Relaxed structures from a DFT study of Ru substituting for Al at the Σ5 (210)[001] symmetric tilt grain boundary in L12 Al3Sc

They can include metastable forms and reference structures, such as a clean host or a free molecule. Learned potentials proposed many of the starting structures, and made any amorphous part.

A periodic cell (Al80RuSc27), relaxed in r2SCAN:
108
Lattice="12.2598 0 0 0 12.2598 0 0 0 12.2598" pbc="T T T"
Sc 4.081 0.005 0.005
Sc 8.18 0.006 0.005
Al 6.132 2.044 0.006
Sc 4.082 4.083 0.004
Sc 8.181 4.083 0.005
Al 2.043 6.122 0.014
Al 6.132 6.13 0.003
Al 10.222 6.124 0.012
Sc 4.082 8.175 0.004
Sc 8.182 8.174 0.003
Al 2.043 10.224 0.014
Al 6.132 10.218 0.005
Al 10.221 10.224 0.012
Al 1.957 2.044 0.097
Al 10.306 2.045 0.097
Al 6.131 0.006 2.044
Al 1.956 0.098 2.046
Al 10.307 0.1 2.044
Ru 0.002 2.044 2.044
Al 4.093 2.045 2.045
Al 8.171 2.043 2.043
Al 1.957 3.988 2.044
Al 10.307 3.989 2.042
Al 6.132 4.082 2.044
Al 0.002 6.134 2.044
Al 4.081 6.121 2.044
Al 8.183 6.12 2.044
Al 2.038 8.174 2.045
Al 6.132 8.174 2.044
Al 10.225 8.174 2.043
Al 0.002 10.214 2.045
Al 4.08 10.227 2.045
Al 8.183 10.227 2.044
Al 1.958 2.043 3.991
Al 10.307 2.044 3.991
Sc 4.082 0.005 4.083
Sc 8.181 0.005 4.084
Al 6.132 2.044 4.082
Sc 0.001 4.117 4.117
Sc 4.083 4.082 4.083
Sc 8.182 4.083 4.084
Al 2.043 6.124 4.076
Al 6.132 6.13 4.083
Al 10.221 6.123 4.074
Sc 0.002 8.174 4.091
Sc 4.082 8.174 4.085
Sc 8.182 8.173 4.084
Al 2.042 10.224 4.076
Al 6.132 10.218 4.085
Al 10.221 10.226 4.075
Sc 0.002 12.23 4.118
Al 2.043 0.014 6.122
Al 6.131 0.002 6.131
Al 10.222 0.012 6.123
Al 0.001 2.044 6.135
Al 4.081 2.044 6.121
Al 8.183 2.043 6.12
Al 2.043 4.074 6.123
Al 6.131 4.084 6.13
Al 10.221 4.074 6.124
Al 0.004 6.134 6.135
Al 4.087 6.128 6.129
Al 8.174 6.128 6.13
Al 2.047 8.173 6.132
Al 6.133 8.174 6.127
Al 10.216 8.174 6.132
Al 0.003 10.215 6.134
Al 4.088 10.219 6.129
Al 8.174 10.22 6.129
Sc 4.082 0.003 8.174
Sc 8.182 0.003 8.173
Al 2.039 2.044 8.174
Al 6.132 2.044 8.174
Al 10.225 2.044 8.174
Sc 0.001 4.09 8.174
Sc 4.082 4.085 8.175
Sc 8.182 4.085 8.174
Al 2.049 6.131 8.173
Al 6.132 6.125 8.175
Al 10.214 6.132 8.175
Sc 0.002 8.174 8.174
Sc 4.096 8.174 8.173
Sc 8.167 8.174 8.175
Al 2.05 10.216 8.173
Al 6.132 10.222 8.173
Al 10.215 10.216 8.175
Sc 0.003 12.258 8.175
Al 2.043 0.013 10.225
Al 6.132 0.004 10.218
Al 10.221 0.014 10.225
Al 0.003 2.044 10.214
Al 4.081 2.045 10.228
Al 8.182 2.044 10.227
Al 2.042 4.076 10.225
Al 6.132 4.086 10.218
Al 10.221 4.074 10.226
Al 0.001 6.133 10.214
Al 4.09 6.128 10.219
Al 8.176 6.128 10.219
Al 2.048 8.173 10.216
Al 6.131 8.173 10.221
Al 10.216 8.175 10.216
Al 0 10.213 10.213
Al 4.089 10.22 10.218
Al 8.177 10.22 10.219
Sc 0.002 4.117 12.23
Sc 0.003 12.231 12.231
Sc 0.002 8.174 12.257

A periodic cell (Al125RuSc42), relaxed in r2SCAN with the first 24 atoms held:
168
Lattice="12.2598 0 0 0 9.1379 0 0 0 26.415" pbc="T T T"
Al 2.043 1.541 0.216
Al 6.13 1.541 0.216
Al 10.217 1.541 0.216
Sc 0 8.482 0.871
Sc 4.087 8.482 0.871
Sc 8.173 8.482 0.871
Al 2.043 4.019 1.262
Al 6.13 4.019 1.262
Al 10.217 4.019 1.262
Al 0 2.273 1.929
Al 4.087 2.273 1.929
Al 8.173 2.273 1.929
Al 0 6.841 24.487
Al 4.087 6.841 24.487
Al 8.173 6.841 24.487
Al 2.043 8.588 25.153
Al 6.13 8.588 25.153
Al 10.217 8.588 25.153
Sc 0 3.913 25.544
Sc 4.087 3.913 25.544
Sc 8.173 3.913 25.544
Al 2.043 6.11 26.199
Al 6.13 6.11 26.199
Al 10.217 6.11 26.199
Al 2.048 6.922 2.258
Al 6.13 6.922 2.26
Al 10.214 6.922 2.258
Al 2.047 0.461 2.862
Al 6.13 0.462 2.873
Al 10.214 0.461 2.863
Sc 0 5.028 2.977
Sc 4.092 5.025 2.984
Sc 8.168 5.026 2.983
Al 0 7.796 3.826
Al 4.087 7.795 3.84
Al 8.171 7.795 3.84
Al 2.045 3.198 3.884
Al 6.128 3.2 3.899
Al 10.212 3.198 3.883
Sc 12.259 1.387 4.742
Sc 4.086 1.385 4.765
Sc 8.17 1.385 4.765
Al 2.046 5.929 4.817
Al 6.129 5.927 4.832
Al 10.213 5.928 4.817
Al 2.04 8.684 5.649
Al 10.217 8.685 5.649
Al -0.001 4.111 5.698
Al 4.088 4.108 5.727
Al 8.167 4.108 5.726
Al 6.128 8.686 5.683
Al 2.042 2.277 6.617
Al 6.128 2.286 6.632
Al 10.213 2.277 6.617
Sc -0.001 6.857 6.602
Sc 4.081 6.855 6.622
Sc 8.177 6.855 6.622
Al 4.085 0.46 7.54
Al 8.172 0.46 7.54
Al 12.258 0.457 7.495
Al 2.045 5.024 7.578
Al 6.129 5.016 7.576
Al 10.213 5.024 7.578
Sc 12.258 3.199 8.389
Al 2.042 7.809 8.402
Al 6.128 7.78 8.436
Al 10.215 7.809 8.4
Sc 4.073 3.179 8.491
Sc 8.183 3.18 8.489
Al 1.96 1.403 9.386
Al 6.128 1.373 9.36
Al 10.296 1.402 9.387
Al -0.001 5.91 9.356
Al 4.104 5.908 9.392
Al 8.151 5.909 9.391
Sc 12.258 8.615 10.242
Sc 4.05 8.69 10.303
Sc 8.204 8.69 10.303
Al 1.896 4.013 10.419
Al 10.358 4.013 10.417
Al 6.127 4.099 10.357
Al 2.05 6.732 10.915
Al 10.203 6.732 10.914
Al 6.127 6.772 10.963
Ru 12.256 2.274 11.176
Al 4.041 2.325 11.329
Al 8.215 2.323 11.328
Al 6.128 0.61 11.947
Al 1.925 0.703 11.948
Al 10.33 0.702 11.948
Sc 4.062 5.207 12.329
Sc 8.196 5.206 12.327
Sc 12.257 5.466 12.389
Al 1.591 3.073 12.976
Al 6.126 3.062 12.992
Al 10.656 3.072 12.974
Al 6.128 7.647 13.396
Al 2.058 7.658 13.353
Al 10.197 7.656 13.352
Sc 4.073 0.704 14.048
Sc 8.184 0.705 14.049
Sc 12.256 0.63 14.154
Al 2.058 5.152 14.439
Al 6.13 5.175 14.442
Al 10.202 5.151 14.44
Al 4.079 6.903 15.101
Al 8.175 6.901 15.102
Al 12.258 6.896 15.117
Al 2.049 2.253 15.422
Al 10.21 2.254 15.423
Al 6.13 2.235 15.455
Al 6.13 8.706 16.044
Sc -0.001 4.133 16.125
Al 2.049 8.709 16.056
Al 10.21 8.71 16.057
Sc 8.16 4.149 16.172
Sc 4.099 4.15 16.171
Al 0 1.381 17.036
Al 4.08 1.372 17.012
Al 8.179 1.372 17.012
Al 2.038 5.96 17.067
Al 6.13 5.97 17.074
Al 10.222 5.959 17.069
Sc -0.001 7.779 17.933
Sc 4.084 7.775 17.934
Sc 8.174 7.775 17.935
Al 2.038 3.232 17.994
Al 6.13 3.237 18.008
Al 10.222 3.232 17.994
Al 2.04 0.473 18.845
Al 6.13 0.475 18.838
Al 10.22 0.473 18.846
Al -0.001 5.045 18.889
Al 4.083 5.049 18.9
Al 8.173 5.049 18.899
Sc -0.001 2.304 19.806
Sc 4.084 2.304 19.796
Sc 8.174 2.305 19.795
Al 2.039 6.871 19.797
Al 6.128 6.874 19.797
Al 10.217 6.871 19.798
Al -0.001 8.694 20.699
Al 4.085 8.696 20.695
Al 8.174 8.697 20.695
Al 2.042 4.13 20.754
Al 6.128 4.13 20.758
Al 10.216 4.13 20.753
Al 2.043 1.37 21.595
Al 6.129 1.371 21.592
Al 10.215 1.371 21.595
Sc 4.084 5.967 21.66
Sc 8.173 5.967 21.66
Sc 12.258 5.964 21.66
Al 2.04 7.778 22.525
Al 6.128 7.778 22.524
Al 10.215 7.778 22.526
Al 4.086 3.233 22.58
Al 8.172 3.233 22.579
Al 12.258 3.233 22.581
Sc -0.001 0.463 23.437
Sc 4.086 0.461 23.435
Sc 8.173 0.461 23.434
Al 2.041 5.034 23.548
Al 6.127 5.034 23.546
Al 10.213 5.034 23.548
Al 2.043 2.36 24.157
Al 6.129 2.36 24.156
Al 10.214 2.36 24.157

A periodic cell (Al125RuSc42), relaxed in r2SCAN with the first 24 atoms held:
168
Lattice="12.2598 0 0 0 9.1379 0 0 0 26.415" pbc="T T T"
Al 2.043 1.541 0.216
Al 6.13 1.541 0.216
Al 10.217 1.541 0.216
Sc 0 8.482 0.871
Sc 4.087 8.482 0.871
Sc 8.173 8.482 0.871
Al 2.043 4.019 1.262
Al 6.13 4.019 1.262
Al 10.217 4.019 1.262
Al 0 2.273 1.929
Al 4.087 2.273 1.929
Al 8.173 2.273 1.929
Al 0 6.841 24.487
Al 4.087 6.841 24.487
Al 8.173 6.841 24.487
Al 2.043 8.588 25.153
Al 6.13 8.588 25.153
Al 10.217 8.588 25.153
Sc 0 3.913 25.544
Sc 4.087 3.913 25.544
Sc 8.173 3.913 25.544
Al 2.043 6.11 26.199
Al 6.13 6.11 26.199
Al 10.217 6.11 26.199
Al 2.044 6.92 2.263
Al 6.132 6.922 2.263
Al 10.217 6.922 2.263
Al 2.044 0.461 2.87
Al 6.132 0.462 2.87
Al 10.216 0.461 2.87
Sc 0 5.024 2.984
Sc 4.087 5.024 2.984
Sc 8.173 5.026 2.985
Al 0 7.793 3.842
Al 4.085 7.793 3.842
Al 8.173 7.795 3.841
Al 2.042 3.198 3.895
Al 6.128 3.199 3.894
Al 10.214 3.2 3.893
Sc 4.086 1.384 4.76
Sc 8.172 1.388 4.763
Sc 12.257 1.384 4.759
Al 2.042 5.923 4.83
Al 6.128 5.927 4.829
Al 10.216 5.928 4.829
Al 4.086 4.108 5.723
Al 8.171 4.113 5.727
Al 12.257 4.108 5.724
Al 2.042 8.685 5.668
Al 6.127 8.689 5.673
Al 10.217 8.689 5.673
Al 2.042 2.282 6.626
Al 6.126 2.289 6.624
Al 10.217 2.288 6.625
Sc 0.002 6.853 6.628
Sc 4.083 6.854 6.627
Sc 8.172 6.86 6.622
Al 0.009 0.463 7.538
Al 4.074 0.463 7.538
Al 8.172 0.466 7.533
Al 2.043 5.017 7.585
Al 6.127 5.028 7.581
Al 10.218 5.028 7.582
Al 2.042 7.806 8.426
Al 6.124 7.798 8.423
Al 10.219 7.799 8.423
Sc 0.002 3.187 8.479
Sc 4.081 3.185 8.479
Sc 8.172 3.192 8.491
Al 6.113 1.381 9.344
Al 10.232 1.381 9.346
Al 2.042 1.39 9.367
Al 0.011 5.906 9.412
Al 4.073 5.906 9.412
Al 8.171 5.929 9.394
Sc 0.023 8.706 10.305
Sc 4.059 8.707 10.303
Sc 8.171 8.703 10.286
Al 6.107 4.104 10.381
Al 10.235 4.104 10.381
Al 2.042 4.066 10.498
Al 2.041 6.77 10.937
Al 6.12 6.79 10.955
Al 10.22 6.787 10.952
Al 8.172 2.336 11.307
Al 0.072 2.392 11.432
Al 4.011 2.392 11.431
Al 6.107 0.639 11.956
Al 10.237 0.642 11.957
Al 2.043 0.789 12.064
Sc 8.173 5.265 12.342
Sc 4.09 5.273 12.376
Sc 12.254 5.278 12.375
Al 6.15 3.083 13.041
Al 10.191 3.084 13.041
Ru 2.04 3.164 12.96
Al 2.043 7.686 13.357
Al 6.148 7.66 13.399
Al 10.194 7.66 13.396
Sc 4.132 0.683 14.091
Sc 8.171 0.705 14.082
Sc 12.212 0.687 14.09
Al 2.043 5.146 14.386
Al 6.148 5.208 14.463
Al 10.197 5.21 14.463
Al 0.014 6.901 15.093
Al 4.07 6.902 15.095
Al 8.171 6.921 15.136
Al 2.043 2.271 15.258
Al 6.14 2.223 15.485
Al 10.206 2.223 15.485
Al 2.043 8.738 16.029
Sc 4.091 4.133 16.092
Sc 12.255 4.133 16.091
Al 6.134 8.699 16.069
Al 10.213 8.7 16.068
Sc 8.173 4.145 16.162
Al 0.029 1.383 16.997
Al 4.056 1.383 16.997
Al 8.173 1.37 17.043
Al 2.043 5.96 17.021
Al 6.128 5.967 17.078
Al 10.22 5.966 17.078
Al 2.042 3.222 17.93
Sc 0.008 7.782 17.925
Sc 4.076 7.781 17.925
Al 6.127 3.24 18.005
Al 10.22 3.241 18.005
Sc 8.172 7.779 17.95
Al 2.043 0.475 18.838
Al 6.122 0.481 18.838
Al 10.225 0.482 18.837
Al 0.013 5.045 18.869
Al 4.07 5.045 18.87
Al 8.172 5.047 18.898
Sc 0.006 2.308 19.786
Sc 4.078 2.308 19.786
Sc 8.173 2.308 19.806
Al 2.041 6.871 19.784
Al 6.122 6.873 19.795
Al 10.221 6.872 19.794
Al 2.041 4.131 20.737
Al 0 8.699 20.691
Al 4.085 8.698 20.691
Al 8.173 8.698 20.698
Al 6.124 4.131 20.752
Al 10.219 4.131 20.751
Al 2.042 1.376 21.588
Al 6.125 1.372 21.591
Al 10.22 1.372 21.59
Sc 0.003 5.965 21.649
Sc 4.081 5.966 21.649
Sc 8.172 5.966 21.655
Al 2.041 7.779 22.52
Al 6.126 7.778 22.524
Al 10.217 7.777 22.524
Al 0.001 3.235 22.573
Al 4.083 3.234 22.574
Al 8.172 3.234 22.58
Sc 0.001 0.464 23.433
Sc 4.085 0.462 23.433
Sc 8.173 0.461 23.434
Al 2.041 5.035 23.542
Al 6.125 5.034 23.545
Al 10.216 5.035 23.545
Al 2.042 2.361 24.155
Al 6.127 2.361 24.154
Al 10.217 2.361 24.154

A periodic cell (Al125RuSc42), relaxed in r2SCAN with the first 24 atoms held:
168
Lattice="12.2598 0 0 0 9.1379 0 0 0 26.415" pbc="T T T"
Al 2.043 1.541 0.216
Al 6.13 1.541 0.216
Al 10.217 1.541 0.216
Sc 0 8.482 0.871
Sc 4.087 8.482 0.871
Sc 8.173 8.482 0.871
Al 2.043 4.019 1.262
Al 6.13 4.019 1.262
Al 10.217 4.019 1.262
Al 0 2.273 1.929
Al 4.087 2.273 1.929
Al 8.173 2.273 1.929
Al 0 6.841 24.487
Al 4.087 6.841 24.487
Al 8.173 6.841 24.487
Al 2.043 8.588 25.153
Al 6.13 8.588 25.153
Al 10.217 8.588 25.153
Sc 0 3.913 25.544
Sc 4.087 3.913 25.544
Sc 8.173 3.913 25.544
Al 2.043 6.11 26.199
Al 6.13 6.11 26.199
Al 10.217 6.11 26.199
Al 2.044 6.918 2.263
Al 6.13 6.92 2.26
Al 10.219 6.922 2.26
Al 2.043 0.455 2.863
Al 6.13 0.457 2.865
Al 10.217 0.458 2.865
Sc 0.002 5.023 2.986
Sc 4.086 5.023 2.985
Sc 8.173 5.028 2.975
Al 0.001 7.79 3.838
Al 4.085 7.789 3.838
Al 8.172 7.792 3.837
Al 2.042 3.187 3.881
Al 6.128 3.196 3.883
Al 10.214 3.197 3.884
Sc 4.088 1.379 4.749
Sc 12.256 1.379 4.749
Sc 8.171 1.383 4.755
Al 2.043 5.921 4.834
Al 6.124 5.925 4.823
Al 10.221 5.925 4.822
Al 0.011 4.105 5.716
Al 4.072 4.106 5.717
Al 8.171 4.109 5.709
Al 2.042 8.674 5.658
Al 6.126 8.679 5.662
Al 10.218 8.678 5.661
Al 2.042 2.271 6.596
Al 6.131 2.274 6.601
Al 10.213 2.273 6.6
Sc 0.007 6.846 6.628
Sc 4.079 6.847 6.628
Sc 8.173 6.848 6.613
Al 0.019 0.441 7.53
Al 4.064 0.442 7.531
Al 8.172 0.444 7.517
Al 6.125 5.026 7.577
Al 10.221 5.025 7.577
Al 2.043 4.981 7.695
Sc 4.121 3.157 8.414
Sc 12.223 3.157 8.413
Al 2.042 7.775 8.434
Al 6.117 7.784 8.411
Al 10.228 7.784 8.411
Sc 8.172 3.175 8.455
Al 6.117 1.367 9.331
Al 10.229 1.367 9.331
Al 2.042 1.465 9.37
Al 0.052 5.795 9.444
Al 4.034 5.795 9.446
Al 8.171 5.91 9.381
Ru 2.042 4.053 10.287
Al 6.145 4.107 10.337
Al 10.197 4.106 10.337
Sc 0.029 8.655 10.298
Sc 4.055 8.655 10.297
Sc 8.172 8.692 10.266
Al 2.042 6.583 10.916
Al 6.117 6.766 10.928
Al 10.225 6.765 10.926
Al 0.056 2.432 11.194
Al 4.027 2.433 11.195
Al 8.172 2.331 11.288
Al 6.106 0.621 11.934
Al 10.24 0.623 11.933
Al 2.044 0.686 11.965
Sc 8.173 5.258 12.347
Sc 4.13 5.331 12.411
Sc 12.215 5.332 12.412
Al 2.04 3.222 12.817
Al 6.08 3.079 12.978
Al 10.258 3.08 12.976
Al 2.044 7.635 13.317
Al 6.135 7.638 13.382
Al 10.211 7.637 13.379
Sc 4.097 0.699 14.047
Sc 8.173 0.703 14.048
Sc 12.248 0.701 14.047
Al 2.044 5.176 14.47
Al 6.151 5.162 14.478
Al 10.197 5.161 14.478
Al 4.088 6.908 15.115
Al 8.172 6.905 15.129
Al 12.258 6.907 15.114
Al 2.043 2.293 15.358
Al 10.211 2.253 15.45
Al 6.136 2.252 15.45
Al 2.045 8.726 16.016
Al 6.132 8.715 16.047
Al 10.217 8.715 16.047
Sc 8.174 4.149 16.195
Sc 4.092 4.155 16.166
Sc 12.255 4.156 16.166
Al 0.018 1.386 17
Al 4.069 1.386 17
Al 8.174 1.375 17.021
Al 2.044 5.974 17.08
Al 6.131 5.976 17.089
Al 10.218 5.974 17.091
Sc 0.004 7.79 17.93
Sc 4.082 7.79 17.93
Sc 8.174 7.785 17.944
Al 2.043 3.232 17.985
Al 6.126 3.241 18.011
Al 10.22 3.242 18.012
Al 2.043 0.481 18.839
Al 6.126 0.482 18.839
Al 10.221 0.481 18.84
Al 0.004 5.055 18.902
Al 4.08 5.056 18.902
Al 8.173 5.055 18.912
Sc 0.003 2.308 19.794
Sc 4.082 2.308 19.794
Sc 8.173 2.308 19.801
Al 2.042 6.882 19.798
Al 6.125 6.882 19.802
Al 10.22 6.882 19.802
Al 0.001 8.702 20.697
Al 4.086 8.702 20.697
Al 8.173 8.702 20.7
Al 2.042 4.136 20.752
Al 6.126 4.135 20.76
Al 10.218 4.135 20.759
Al 2.043 1.375 21.593
Al 6.127 1.375 21.595
Al 10.218 1.375 21.595
Sc 0.001 5.971 21.663
Sc 4.084 5.971 21.663
Sc 8.172 5.972 21.662
Al 2.042 7.783 22.526
Al 6.128 7.782 22.527
Al 10.215 7.782 22.527
Al 0 3.235 22.578
Al 4.084 3.235 22.579
Al 8.172 3.236 22.581
Sc 0.001 0.464 23.438
Sc 4.085 0.464 23.438
Sc 8.172 0.465 23.438
Al 2.041 5.035 23.547
Al 6.127 5.037 23.548
Al 10.214 5.036 23.547
Al 2.042 2.363 24.158
Al 6.128 2.363 24.157
Al 10.216 2.363 24.157

A periodic cell (Al125RuSc42), relaxed in r2SCAN with the first 24 atoms held:
168
Lattice="12.2598 0 0 0 9.1379 0 0 0 26.415" pbc="T T T"
Al 2.043 1.541 0.216
Al 6.13 1.541 0.216
Al 10.217 1.541 0.216
Sc 0 8.482 0.871
Sc 4.087 8.482 0.871
Sc 8.173 8.482 0.871
Al 2.043 4.019 1.262
Al 6.13 4.019 1.262
Al 10.217 4.019 1.262
Al 0 2.273 1.929
Al 4.087 2.273 1.929
Al 8.173 2.273 1.929
Al 0 6.841 24.487
Al 4.087 6.841 24.487
Al 8.173 6.841 24.487
Al 2.043 8.588 25.153
Al 6.13 8.588 25.153
Al 10.217 8.588 25.153
Sc 0 3.913 25.544
Sc 4.087 3.913 25.544
Sc 8.173 3.913 25.544
Al 2.043 6.11 26.199
Al 6.13 6.11 26.199
Al 10.217 6.11 26.199
Al 2.049 6.922 2.256
Al 6.132 6.924 2.261
Al 10.214 6.923 2.257
Al 2.047 0.465 2.861
Al 6.131 0.462 2.874
Al 10.215 0.465 2.861
Sc 0 5.031 2.964
Sc 4.085 5.029 2.984
Sc 8.176 5.027 2.983
Al 0 7.797 3.824
Al 4.088 7.797 3.838
Al 8.172 7.796 3.838
Al 2.037 3.199 3.877
Al 6.128 3.205 3.899
Al 10.22 3.199 3.877
Sc 12.258 1.389 4.741
Sc 4.079 1.389 4.759
Sc 8.179 1.389 4.758
Al 2.04 5.919 4.825
Al 6.13 5.929 4.821
Al 10.22 5.918 4.826
Al 4.079 4.117 5.722
Al 8.177 4.117 5.722
Al 12.258 4.112 5.694
Al 2.041 8.688 5.664
Al 6.13 8.692 5.664
Al 10.218 8.688 5.662
Al 2.034 2.307 6.603
Al 6.129 2.28 6.613
Al 10.224 2.308 6.603
Sc -0.001 6.874 6.56
Sc 4.08 6.855 6.614
Sc 8.179 6.854 6.614
Al 0 0.467 7.496
Al 4.079 0.454 7.517
Al 8.179 0.454 7.515
Al 6.13 5.024 7.565
Al 1.953 5.072 7.651
Al 10.307 5.071 7.652
Sc -0.001 3.153 8.445
Al 1.963 7.723 8.425
Al 10.296 7.722 8.425
Al 6.13 7.784 8.405
Sc 4.075 3.186 8.465
Sc 8.183 3.186 8.464
Al 2.041 1.369 9.324
Al 6.129 1.369 9.324
Al 10.218 1.369 9.324
Ru -0.001 5.908 9.38
Al 4.086 5.914 9.382
Al 8.172 5.914 9.382
Al 6.127 4.111 10.331
Al 1.931 4.164 10.299
Al 10.325 4.164 10.298
Sc 4.067 8.672 10.254
Sc 8.193 8.673 10.254
Sc 12.258 8.71 10.266
Al 1.943 6.729 10.88
Al 10.313 6.727 10.879
Al 6.128 6.777 10.941
Al -0.001 2.295 11.284
Al 4.08 2.315 11.265
Al 8.177 2.316 11.266
Al 2.046 0.583 11.948
Al 6.13 0.581 11.933
Al 10.214 0.585 11.949
Sc 4.072 5.233 12.315
Sc 8.186 5.237 12.315
Sc -0.001 5.234 12.411
Al 6.128 3.042 12.99
Al 2.042 3.058 12.973
Al 10.212 3.06 12.975
Al 2.058 7.599 13.366
Al 6.132 7.619 13.397
Al 10.204 7.598 13.364
Sc 0.001 0.671 14.062
Sc 4.087 0.696 14.056
Sc 8.171 0.694 14.058
Al 6.13 5.15 14.449
Al 2.058 5.138 14.471
Al 10.204 5.14 14.472
Al 0 6.884 15.111
Al 4.089 6.883 15.114
Al 8.171 6.883 15.114
Al 2.046 2.234 15.448
Al 10.216 2.233 15.448
Al 6.131 2.226 15.457
Al 2.045 8.689 16.041
Al 10.22 8.688 16.041
Al 6.133 8.692 16.054
Sc 0 4.134 16.165
Sc 4.093 4.127 16.173
Sc 8.168 4.127 16.172
Al 0.001 1.361 17.019
Al 4.085 1.357 17.024
Al 8.176 1.357 17.024
Al 2.047 5.95 17.085
Al 6.132 5.954 17.078
Al 10.215 5.951 17.085
Sc 0.001 7.764 17.935
Sc 4.086 7.765 17.939
Sc 8.175 7.766 17.939
Al 2.043 3.225 18.008
Al 6.131 3.225 18.012
Al 10.217 3.225 18.008
Al 2.043 0.462 18.845
Al 6.131 0.463 18.846
Al 10.218 0.462 18.845
Al 0 5.039 18.906
Al 4.086 5.038 18.906
Al 8.174 5.039 18.905
Sc 0 2.293 19.8
Sc 4.086 2.294 19.802
Sc 8.174 2.294 19.802
Al 2.043 6.865 19.803
Al 6.13 6.865 19.803
Al 10.218 6.865 19.803
Al 0 8.688 20.7
Al 4.086 8.688 20.7
Al 8.174 8.689 20.701
Al 2.042 4.123 20.76
Al 6.129 4.124 20.76
Al 10.217 4.124 20.759
Al 2.042 1.363 21.597
Al 6.13 1.363 21.597
Al 10.217 1.364 21.597
Sc -0.001 5.962 21.665
Sc 4.086 5.961 21.665
Sc 8.173 5.962 21.664
Al 2.042 7.774 22.528
Al 6.129 7.774 22.527
Al 10.216 7.774 22.528
Al -0.001 3.229 22.581
Al 4.086 3.229 22.582
Al 8.174 3.229 22.582
Sc 0 0.46 23.438
Sc 4.087 0.46 23.438
Sc 8.174 0.459 23.438
Al 2.04 5.031 23.55
Al 6.128 5.032 23.549
Al 10.215 5.031 23.549
Al 2.043 2.358 24.158
Al 6.13 2.358 24.158
Al 10.216 2.358 24.158
